Relaxed structures: Cu3AlTe4

A uniaxial stress strained Cu3AlTe4 along [001]. Positive strain is tensile. The atoms and the rest of the lattice relaxed, so that the only stress is the imposed one.

Cu3AlTe4 (I-42m), relaxed in PBEsol (VASP):
{"group": "I-42m", "cell": {"a": 5.866, "c": 11.893}, "sites": [["Al", "2b", 0, 0, 0.5], ["Cu", "2a", 0, 0, 0], ["Cu", "4d", 0, 0.5, 0.25], ["Te", "8i", 0.2416, 0.2416, 0.8712]]}

Cu3AlTe4 (I-42m), -1% uniaxial strain along [001], relaxed in r2SCAN (VASP):
{"group": "I-42m", "cell": {"a": 5.933, "c": 11.874}, "sites": [["Al", "2b", 0, 0, 0.5], ["Cu", "2a", 0, 0, 0], ["Cu", "4d", 0, 0.5, 0.25], ["Te", "8i", 0.2437, 0.2437, 0.8721]]}

Cu3AlTe4 (I-42m), -1% uniaxial strain along [001], relaxed in PBEsol (VASP):
{"group": "I-42m", "cell": {"a": 5.892, "c": 11.773}, "sites": [["Al", "2b", 0, 0, 0.5], ["Cu", "2a", 0, 0, 0], ["Cu", "4d", 0, 0.5, 0.25], ["Te", "8i", 0.2417, 0.2417, 0.871]]}

Cu3AlTe4 (I-42m), +1% uniaxial strain along [001], relaxed in r2SCAN (VASP):
{"group": "I-42m", "cell": {"a": 5.882, "c": 12.114}, "sites": [["Al", "2b", 0, 0, 0.5], ["Cu", "2a", 0, 0, 0], ["Cu", "4d", 0, 0.5, 0.25], ["Te", "8i", 0.2435, 0.2435, 0.8725]]}

Cu3AlTe4 (I-42m), +1% uniaxial strain along [001], relaxed in PBEsol (VASP):
{"group": "I-42m", "cell": {"a": 5.84, "c": 12.011}, "sites": [["Al", "2b", 0, 0, 0.5], ["Cu", "2a", 0, 0, 0], ["Cu", "4d", 0, 0.5, 0.25], ["Te", "8i", 0.2415, 0.2415, 0.8714]]}

Cu3AlTe4 (I-42m), +2% uniaxial strain along [001], relaxed in r2SCAN (VASP):
{"group": "I-42m", "cell": {"a": 5.857, "c": 12.234}, "sites": [["Al", "2b", 0, 0, 0.5], ["Cu", "2a", 0, 0, 0], ["Cu", "4d", 0, 0.5, 0.25], ["Te", "8i", 0.2434, 0.2434, 0.8726]]}

Cu3AlTe4 (I-42m), +2% uniaxial strain along [001], relaxed in PBEsol (VASP):
{"group": "I-42m", "cell": {"a": 5.814, "c": 12.13}, "sites": [["Al", "2b", 0, 0, 0.5], ["Cu", "2a", 0, 0, 0], ["Cu", "4d", 0, 0.5, 0.25], ["Te", "8i", 0.2414, 0.2414, 0.8716]]}

Cu3AlTe4 (I-42m), +2% uniaxial strain along [001], other dimensions held, relaxed in r2SCAN (VASP):
{"group": "I-42m", "cell": {"a": 5.908, "c": 12.234}, "sites": [["Al", "2b", 0, 0, 0.5], ["Cu", "2a", 0, 0, 0], ["Cu", "4d", 0, 0.5, 0.25], ["Te", "8i", 0.2437, 0.2437, 0.8727]]}

Cu3AlTe4 (I-42m), +2% uniaxial strain along [001], other dimensions held, relaxed in PBEsol (VASP):
{"group": "I-42m", "cell": {"a": 5.866, "c": 12.13}, "sites": [["Al", "2b", 0, 0, 0.5], ["Cu", "2a", 0, 0, 0], ["Cu", "4d", 0, 0.5, 0.25], ["Te", "8i", 0.2416, 0.2416, 0.8716]]}
